Relaxed crystal structures

Rb3CdI5 (I4/mcm), relaxed in HSEsol:
{"group": "I4/mcm", "cell": {"a": 9.704, "c": 16.592}, "sites": [["Rb", "4a", 0, 0, 0.25], ["Rb", "8h", 0.152, 0.652, 0], ["Cd", "4b", 0, 0.5, 0.25], ["I", "4c", 0, 0, 0], ["I", "16l", 0.1569, 0.6569, 0.3534]]}

Rb24Cd7SnI40 (I-4m2), relaxed in HSEsol:
{"group": "I-4m2", "cell": {"a": 13.756, "c": 33.351}, "sites": [["Rb", "8g", 0.2488, 0.2488, 0], ["Rb", "8h", 0.2468, 0.7468, 0.25], ["Rb", "8i", 0.1477, 0, 0.3781], ["Rb", "8i", 0.1525, 0, 0.8751], ["Rb", "8i", 0.3467, 0, 0.1238], ["Rb", "8i", 0.3479, 0, 0.6246], ["Cd", "2a", 0, 0, 0], ["Cd", "2b", 0, 0, 0.5], ["Cd", "2c", 0, 0.5, 0.25], ["Cd", "4e", 0, 0, 0.2507], ["Cd", "4f", 0, 0.5, 0.0002], ["Sn", "2d", 0, 0.5, 0.75], ["I", "8i", 0.1562, 0, 0.0516], ["I", "8i", 0.1574, 0, 0.1992], ["I", "8i", 0.1569, 0, 0.698], ["I", "8i", 0.158, 0, 0.5507], ["I", "8i", 0.3348, 0, 0.3076], ["I", "8i", 0.3434, 0, 0.8016], ["I", "8i", 0.3433, 0, 0.9485], ["I", "8i", 0.3439, 0, 0.4485], ["I", "16j", 0.2485, 0.2507, 0.1237]]}

Rb24PbCd7I40 (I-4m2), relaxed in HSEsol:
{"group": "I-4m2", "cell": {"a": 13.754, "c": 33.402}, "sites": [["Rb", "8g", 0.2537, 0.2537, 0], ["Rb", "8h", 0.2486, 0.7486, 0.25], ["Rb", "8i", 0.1521, 0, 0.3746], ["Rb", "8i", 0.1533, 0, 0.8737], ["Rb", "8i", 0.3473, 0, 0.6252], ["Rb", "8i", 0.3528, 0, 0.1286], ["Pb", "2a", 0, 0, 0], ["Cd", "2b", 0, 0, 0.5], ["Cd", "2c", 0, 0.5, 0.25], ["Cd", "2d", 0, 0.5, 0.75], ["Cd", "4e", 0, 0, 0.2502], ["Cd", "4f", 0, 0.5, 0.5008], ["I", "8i", 0.1561, 0, 0.1985], ["I", "8i", 0.1565, 0, 0.5515], ["I", "8i", 0.1567, 0, 0.6985], ["I", "8i", 0.1676, 0, 0.058], ["I", "8i", 0.3419, 0, 0.3006], ["I", "8i", 0.343, 0, 0.448], ["I", "8i", 0.3427, 0, 0.9493], ["I", "8i", 0.3438, 0, 0.8015], ["I", "16j", 0.2483, 0.2493, 0.3734]]}

Rb24HgCd7I40 (I-4m2), relaxed in HSEsol:
{"group": "I-4m2", "cell": {"a": 13.765, "c": 33.06}, "sites": [["Rb", "8g", 0.2495, 0.2495, 0], ["Rb", "8h", 0.2501, 0.7501, 0.25], ["Rb", "8i", 0.1521, 0, 0.1249], ["Rb", "8i", 0.152, 0, 0.625], ["Rb", "8i", 0.3478, 0, 0.375], ["Rb", "8i", 0.3485, 0, 0.8747], ["Hg", "2a", 0, 0, 0], ["Cd", "2b", 0, 0, 0.5], ["Cd", "2c", 0, 0.5, 0.25], ["Cd", "2d", 0, 0.5, 0.75], ["Cd", "4e", 0, 0, 0.25], ["Cd", "4f", 0, 0.5, 0.0001], ["I", "8i", 0.1567, 0, 0.3018], ["I", "8i", 0.1567, 0, 0.4482], ["I", "8i", 0.1566, 0, 0.8018], ["I", "8i", 0.1572, 0, 0.9478], ["I", "8i", 0.3433, 0, 0.0516], ["I", "8i", 0.3434, 0, 0.1982], ["I", "8i", 0.3434, 0, 0.5519], ["I", "8i", 0.3432, 0, 0.6983], ["I", "16j", 0.2498, 0.2501, 0.125]]}

Rb3HgI5 (I4/mcm), relaxed in HSEsol:
{"group": "I4/mcm", "cell": {"a": 9.714, "c": 16.587}, "sites": [["Rb", "4a", 0, 0, 0.25], ["Rb", "8h", 0.1509, 0.6509, 0], ["Hg", "4b", 0, 0.5, 0.25], ["I", "4c", 0, 0, 0], ["I", "16l", 0.1575, 0.6575, 0.354]]}

Rb24BaCd7I40 (I-4m2), relaxed in HSEsol:
{"group": "I-4m2", "cell": {"a": 13.726, "c": 33.805}, "sites": [["Rb", "8g", 0.258, 0.258, 0], ["Rb", "8h", 0.2478, 0.7478, 0.25], ["Rb", "8i", 0.1527, 0, 0.3738], ["Rb", "8i", 0.154, 0, 0.8724], ["Rb", "8i", 0.3467, 0, 0.6256], ["Rb", "8i", 0.3542, 0, 0.1309], ["Ba", "2a", 0, 0, 0], ["Cd", "2b", 0, 0, 0.5], ["Cd", "2c", 0, 0.5, 0.25], ["Cd", "2d", 0, 0.5, 0.75], ["Cd", "4e", 0, 0, 0.2504], ["Cd", "4f", 0, 0.5, 0.5013], ["I", "8i", 0.156, 0, 0.1991], ["I", "8i", 0.1563, 0, 0.5514], ["I", "8i", 0.1569, 0, 0.6989], ["I", "8i", 0.1731, 0, 0.062], ["I", "8i", 0.3411, 0, 0.2998], ["I", "8i", 0.3413, 0, 0.9504], ["I", "8i", 0.3424, 0, 0.4481], ["I", "8i", 0.3441, 0, 0.8012], ["I", "16j", 0.2464, 0.2488, 0.372]]}

Rb24SrCd7I40 (I-4m2), relaxed in HSEsol:
{"group": "I-4m2", "cell": {"a": 13.742, "c": 33.524}, "sites": [["Rb", "8g", 0.2554, 0.2554, 0], ["Rb", "8h", 0.2486, 0.7486, 0.25], ["Rb", "8i", 0.1523, 0, 0.3743], ["Rb", "8i", 0.1535, 0, 0.8731], ["Rb", "8i", 0.3473, 0, 0.6253], ["Rb", "8i", 0.3522, 0, 0.1288], ["Sr", "2a", 0, 0, 0], ["Cd", "2b", 0, 0, 0.5], ["Cd", "2c", 0, 0.5, 0.25], ["Cd", "2d", 0, 0.5, 0.75], ["Cd", "4e", 0, 0, 0.2503], ["Cd", "4f", 0, 0.5, 0.5008], ["I", "8i", 0.1562, 0, 0.1988], ["I", "8i", 0.1564, 0, 0.5515], ["I", "8i", 0.1568, 0, 0.6986], ["I", "8i", 0.1682, 0, 0.0587], ["I", "8i", 0.342, 0, 0.3005], ["I", "8i", 0.3421, 0, 0.9495], ["I", "8i", 0.3428, 0, 0.4481], ["I", "8i", 0.3438, 0, 0.8014], ["I", "16j", 0.2476, 0.2493, 0.373]]}

Rb24CaCd7I40 (I-4m2), relaxed in HSEsol:
{"group": "I-4m2", "cell": {"a": 13.757, "c": 33.283}, "sites": [["Rb", "8g", 0.2533, 0.2533, 0], ["Rb", "8h", 0.2493, 0.7493, 0.25], ["Rb", "8i", 0.1521, 0, 0.3747], ["Rb", "8i", 0.1529, 0, 0.8737], ["Rb", "8i", 0.3477, 0, 0.6251], ["Rb", "8i", 0.3502, 0, 0.1268], ["Ca", "2a", 0, 0, 0], ["Cd", "2b", 0, 0, 0.5], ["Cd", "2c", 0, 0.5, 0.25], ["Cd", "2d", 0, 0.5, 0.75], ["Cd", "4e", 0, 0, 0.2502], ["Cd", "4f", 0, 0.5, 0.5004], ["I", "8i", 0.1564, 0, 0.1985], ["I", "8i", 0.1564, 0, 0.5517], ["I", "8i", 0.1567, 0, 0.6984], ["I", "8i", 0.1629, 0, 0.0557], ["I", "8i", 0.3427, 0, 0.3012], ["I", "8i", 0.3431, 0, 0.4482], ["I", "8i", 0.3427, 0, 0.9488], ["I", "8i", 0.3437, 0, 0.8016], ["I", "16j", 0.2486, 0.2497, 0.374]]}

Rb24MgCd7I40 (I-4m2), relaxed in HSEsol:
{"group": "I-4m2", "cell": {"a": 13.78, "c": 32.949}, "sites": [["Rb", "8g", 0.25, 0.25, 0], ["Rb", "8h", 0.2497, 0.7497, 0.25], ["Rb", "8i", 0.1518, 0, 0.125], ["Rb", "8i", 0.152, 0, 0.625], ["Rb", "8i", 0.3468, 0, 0.8759], ["Rb", "8i", 0.3481, 0, 0.375], ["Mg", "2a", 0, 0, 0], ["Cd", "2b", 0, 0, 0.5], ["Cd", "2c", 0, 0.5, 0.25], ["Cd", "2d", 0, 0.5, 0.75], ["Cd", "4e", 0, 0, 0.2499], ["Cd", "4f", 0, 0.5, 0.5001], ["I", "8i", 0.1535, 0, 0.9494], ["I", "8i", 0.1564, 0, 0.3019], ["I", "8i", 0.1564, 0, 0.448], ["I", "8i", 0.1566, 0, 0.8019], ["I", "8i", 0.3435, 0, 0.1981], ["I", "8i", 0.3434, 0, 0.5517], ["I", "8i", 0.3435, 0, 0.052], ["I", "8i", 0.3438, 0, 0.6979], ["I", "16j", 0.2497, 0.2499, 0.8753]]}
